Relaxed structures: P2/c YTaO4(11-1) on Pn-3m SiC2N4(100)

2 cells of YTaO4(11-1) on 2 of SiC2N4(100), with [101] along [010]; the film is strained by −0.3% and −4.4% in the plane and +2.3% along its normal. The learned potential PET-MAD placed the film on the substrate, for up to three pairs of terminations. DFT then relaxed up to 6 Å on each side of the interface, with the rest of the substrate held and the rest of the film rigid, and the same atoms of each slab alone.

The interface (24 C, 48 N, 96 O, 12 Si, 24 Ta and 24 Y atoms), relaxed in r2SCAN+rVV10:
228
Lattice="6.6394 0 0 0 13.2788 0 0 0 51.2" pbc="T T F"
N 6.245 0.364 6.69
N 6.245 7.003 6.69
C 5.954 1.145 7.511
C 5.954 7.785 7.511
N 5.714 2.079 8.392
N 5.714 8.718 8.392
Si 4.479 2.368 9.357
Si 4.479 9.007 9.357
N 3.153 1.408 9.597
N 3.153 8.047 9.597
C 2.099 1.256 10.184
N 4.383 3.797 10.223
C 2.099 7.896 10.184
N 4.383 10.436 10.223
C 5.116 4.765 10.368
C 5.116 11.404 10.368
N 5.746 5.757 10.548
N 5.746 12.397 10.548
N 1.054 1.085 10.735
N 1.054 7.724 10.735
Si 0.052 0.044 11.62
Si 0.052 6.684 11.62
N 5.674 0.966 12.55
N 0.966 5.674 12.55
N 5.674 7.605 12.55
N 0.966 12.313 12.55
C 4.98 1.66 13.244
C 1.66 4.98 13.244
C 4.98 8.299 13.244
C 1.66 11.619 13.244
N 4.286 2.354 13.938
N 2.354 4.286 13.938
N 4.286 8.993 13.938
N 2.354 10.925 13.938
Si 3.32 3.32 14.904
Si 3.32 9.959 14.904
N 2.354 2.354 15.869
N 4.286 4.286 15.869
N 2.354 8.993 15.869
N 4.286 10.925 15.869
C 1.66 1.66 16.563
C 4.98 4.98 16.563
C 1.66 8.299 16.563
C 4.98 11.619 16.563
N 0.966 0.966 17.257
N 5.674 5.674 17.257
N 0.966 7.605 17.257
N 5.674 12.313 17.257
Si 0 0 18.223
Si 0 6.639 18.223
N 5.674 0.966 19.189
N 0.966 5.674 19.189
N 5.674 7.605 19.189
N 0.966 12.313 19.189
C 4.98 1.66 19.883
C 1.66 4.98 19.883
C 4.98 8.299 19.883
C 1.66 11.619 19.883
N 4.286 2.354 20.577
N 2.354 4.286 20.577
N 4.286 8.993 20.577
N 2.354 10.925 20.577
Si 3.232 3.232 21.539
Si 3.239 9.879 21.522
N 2.162 2.154 22.294
N 2.256 8.824 22.357
N 4.145 4.151 22.603
C 1.419 8.016 22.636
N 4.103 10.765 22.68
N 0.556 7.212 22.904
C 1.434 1.492 22.979
C 4.655 4.991 23.293
C 4.553 11.639 23.353
N 0.647 0.852 23.65
N 0.925 11.363 23.779
N 5.144 5.84 24.011
N 5.014 12.507 24.089
Si 0.101 6.352 24.296
Si 0.061 12.736 24.366
N 1.061 4.973 24.494
C 1.076 10.482 24.619
C 1.932 4.162 24.751
N 2.767 3.337 25.03
N 1.221 9.63 25.469
O 0.276 7.262 25.633
O 0.086 12.629 26.003
O 4.568 1.59 26.23
O 3.184 5.703 26.399
O 4.526 8.108 26.43
O 1.33 1.46 26.464
Ta 6.327 9 26.824
O 2.643 11.84 26.815
Ta 2.976 2.543 26.906
O 5.833 5.061 26.971
O 5.146 10.484 26.959
Y 4.651 12.802 27.074
Y 6.196 2.842 27.335
Y 1.226 5.919 27.304
Y 3.017 9.581 27.265
Ta 4.526 6.37 27.388
O 1.59 3.764 27.532
Ta 1.391 13.093 27.469
O 6.239 7.517 28.139
O 0.897 9.739 28.067
O 2.92 0.833 28.179
O 4.158 3.305 28.173
O 6.261 0.672 28.288
O 2.832 7.446 28.326
O 4.455 5.862 29.338
O 1.208 12.419 29.321
O 3.214 9.988 29.458
O 4.573 12.281 29.452
O 6.491 3.223 29.584
O 1.168 5.695 29.576
Ta 6.144 0.2 30.221
Ta 2.811 6.875 30.227
O 5.784 9.448 30.198
O 2.469 2.771 30.293
Y 1.169 10.322 30.348
Y 4.46 3.738 30.374
Y 2.819 0.519 30.511
Y 6.116 7.178 30.475
Ta 4.485 10.683 30.65
O 4.825 1.417 30.653
Ta 1.149 4.022 30.659
O 1.489 8.111 30.677
O 0.796 0.934 31.332
O 4.098 7.657 31.323
O 2.77 5.215 31.36
O 6.077 11.845 31.356
O 6.119 5.064 31.517
O 2.799 11.703 31.517
O 1.055 3.521 32.579
O 4.375 10.16 32.579
O 4.433 3.372 32.726
O 1.113 10.012 32.726
O 3.069 0.99 32.777
O 6.389 7.629 32.777
O 5.706 0.543 33.444
O 2.386 7.182 33.444
Ta 6.039 4.592 33.453
Ta 2.719 11.231 33.453
Y 1.064 1.444 33.621
Y 4.384 8.084 33.621
Y 2.702 4.895 33.705
Y 6.022 11.534 33.705
Ta 4.368 1.751 33.872
O 4.698 5.797 33.884
Ta 1.048 8.39 33.872
O 1.378 12.437 33.884
O 5.972 2.968 34.596
O 0.697 5.347 34.551
O 2.652 9.608 34.596
O 4.017 11.986 34.551
O 2.711 2.822 34.747
O 6.031 9.461 34.747
O 4.287 1.279 35.809
O 0.967 7.918 35.809
O 1.025 1.13 35.956
O 2.981 5.387 36.007
O 4.345 7.77 35.956
O 6.301 12.027 36.007
Ta 2.631 2.35 36.683
O 5.618 4.94 36.675
Ta 5.951 8.989 36.683
O 2.299 11.58 36.675
Y 5.934 2.653 36.935
Y 0.976 5.842 36.851
Y 2.614 9.292 36.935
Y 4.296 12.481 36.851
O 1.29 3.555 37.114
Ta 4.28 6.148 37.103
O 4.61 10.195 37.114
Ta 0.96 12.787 37.103
O 2.564 0.726 37.827
O 3.929 3.104 37.781
O 5.884 7.366 37.827
O 0.61 9.744 37.781
O 5.943 0.58 37.977
O 2.623 7.219 37.977
O 4.199 5.676 39.039
O 0.88 12.315 39.039
O 6.213 3.145 39.238
O 0.938 5.528 39.187
O 2.893 9.784 39.238
O 4.257 12.167 39.187
Ta 5.847 0.093 39.912
O 2.186 2.666 39.913
Ta 2.528 6.732 39.912
O 5.506 9.306 39.913
Y 4.2 3.595 40.06
Y 0.88 10.234 40.06
Y 2.517 0.373 40.173
Y 5.837 7.013 40.173
O 4.532 1.319 40.338
O 1.212 7.959 40.338
Ta 0.86 3.893 40.353
Ta 4.179 10.533 40.353
O 0.486 0.819 41.057
O 2.451 5.117 41.064
O 3.805 7.458 41.057
O 5.771 11.757 41.064
O 5.863 4.914 41.253
O 2.543 11.554 41.253
O 4.06 3.3 42.335
O 0.844 3.354 42.276
O 0.741 9.939 42.335
O 4.164 9.993 42.276
O 2.817 0.766 42.366
O 6.137 7.405 42.366
Ta 5.81 4.439 43.243
Ta 2.49 11.079 43.243
Y 0.819 1.265 43.321
Y 2.416 4.769 43.338
Y 4.139 7.904 43.321
Y 5.735 11.409 43.338
O 5.424 0.352 43.382
Ta 4.047 1.716 43.411
O 2.104 6.992 43.382
Ta 0.727 8.356 43.411
O 4.418 5.609 43.794
O 1.098 12.248 43.794
O 5.703 2.761 44.168
O 2.383 9.4 44.168
O 0.49 5.129 44.272
O 3.81 11.768 44.272
O 2.654 2.27 44.516
O 5.974 8.909 44.516

The strained slab of P2/c YTaO4(11-1) alone (96 O, 24 Ta and 24 Y atoms), relaxed in r2SCAN+rVV10:
144
Lattice="6.6394 0 0 0 13.2788 0 0 0 32" pbc="T T F"
O 4.364 1.843 6.773
O 1.045 8.482 6.773
O 3.205 5.631 7.016
O 6.525 12.27 7.017
O 1.313 1.366 7.107
O 4.633 8.005 7.107
O 5.909 5.162 7.491
O 2.59 11.802 7.491
Ta 2.963 2.413 7.86
O 1.584 3.779 7.896
Y 1.268 6.013 7.927
Ta 6.283 9.052 7.86
O 4.904 10.418 7.896
Y 4.587 12.652 7.927
Y 6.188 2.865 7.957
Ta 4.518 6.334 8.043
Y 2.868 9.504 7.957
Ta 1.198 12.973 8.043
O 2.946 0.833 8.945
O 4.19 3.36 8.915
O 6.266 7.472 8.945
O 0.87 9.999 8.915
O 6.166 0.775 8.999
O 2.846 7.415 8.999
O 4.469 5.852 10.028
O 1.149 12.491 10.028
O 6.522 3.305 10.217
O 1.233 5.651 10.207
O 3.202 9.944 10.217
O 4.553 12.291 10.207
Ta 6.149 0.227 10.921
O 2.471 2.798 10.931
Ta 2.829 6.867 10.921
O 5.791 9.437 10.931
Y 4.489 3.743 11.109
Y 1.17 10.382 11.108
Y 2.804 0.522 11.223
Y 6.123 7.161 11.223
O 4.816 1.452 11.361
Ta 1.161 4.031 11.367
O 1.497 8.092 11.361
Ta 4.481 10.671 11.367
O 0.785 0.992 12.044
O 4.105 7.631 12.044
O 2.759 5.225 12.076
O 6.079 11.864 12.076
O 6.125 5.075 12.239
O 2.805 11.714 12.239
O 1.062 3.532 13.301
O 4.381 10.171 13.301
O 4.439 3.383 13.448
O 1.12 10.023 13.448
O 3.076 1 13.499
O 6.395 7.64 13.499
O 5.713 0.554 14.166
Ta 6.045 4.603 14.175
O 2.393 7.193 14.166
Ta 2.725 11.242 14.175
Y 1.07 1.455 14.343
Y 4.39 8.094 14.343
Y 2.708 4.905 14.427
Y 6.028 11.545 14.427
Ta 4.374 1.761 14.594
O 4.704 5.808 14.605
Ta 1.054 8.401 14.594
O 1.384 12.447 14.605
O 5.978 2.979 15.318
O 0.704 5.357 15.273
O 2.659 9.618 15.318
O 4.023 11.997 15.273
O 2.717 2.832 15.469
O 6.037 9.472 15.469
O 4.293 1.29 16.531
O 0.974 7.929 16.531
O 1.032 1.141 16.678
O 2.988 5.398 16.729
O 4.351 7.78 16.678
O 6.307 12.037 16.729
Ta 2.637 2.36 17.405
O 5.625 4.951 17.396
Ta 5.957 9 17.405
O 2.305 11.59 17.396
Y 0.983 5.852 17.573
Y 4.302 12.492 17.573
Y 5.94 2.663 17.657
Y 2.62 9.303 17.657
O 1.296 3.566 17.836
Ta 4.286 6.158 17.825
O 4.616 10.205 17.836
Ta 0.967 12.798 17.825
O 2.571 0.737 18.549
O 3.936 3.115 18.503
O 5.89 7.376 18.549
O 0.616 9.755 18.503
O 5.949 0.59 18.699
O 2.629 7.23 18.699
O 4.205 5.687 19.761
O 0.886 12.326 19.761
O 0.944 5.538 19.909
O 4.263 12.178 19.909
O 6.22 3.156 19.959
O 2.9 9.795 19.959
Ta 5.854 0.104 20.634
O 2.192 2.677 20.635
Ta 2.534 6.743 20.634
O 5.512 9.316 20.635
Y 4.207 3.606 20.782
Y 0.887 10.245 20.782
Y 2.524 0.384 20.895
Y 5.843 7.023 20.895
O 4.538 1.33 21.059
Ta 0.866 3.904 21.075
O 1.219 7.97 21.059
Ta 4.186 10.543 21.075
O 0.492 0.83 21.779
O 2.457 5.128 21.785
O 3.812 7.469 21.779
O 5.777 11.767 21.785
O 5.869 4.925 21.975
O 2.549 11.564 21.975
O 0.85 3.365 22.997
O 4.17 10.004 22.997
O 2.823 0.776 23.088
O 4.067 3.31 23.056
O 6.143 7.416 23.088
O 0.747 9.95 23.056
Y 0.826 1.275 24.043
Ta 5.816 4.45 23.965
Y 4.145 7.915 24.043
Ta 2.497 11.089 23.965
O 5.43 0.363 24.104
Ta 4.053 1.727 24.133
Y 2.422 4.78 24.06
O 2.111 7.002 24.104
Ta 0.733 8.367 24.133
Y 5.742 11.42 24.06
O 4.424 5.619 24.516
O 1.104 12.259 24.516
O 5.709 2.771 24.89
O 2.39 9.411 24.89
O 0.497 5.139 24.994
O 3.816 11.779 24.994
O 2.661 2.28 25.237
O 5.98 8.92 25.237
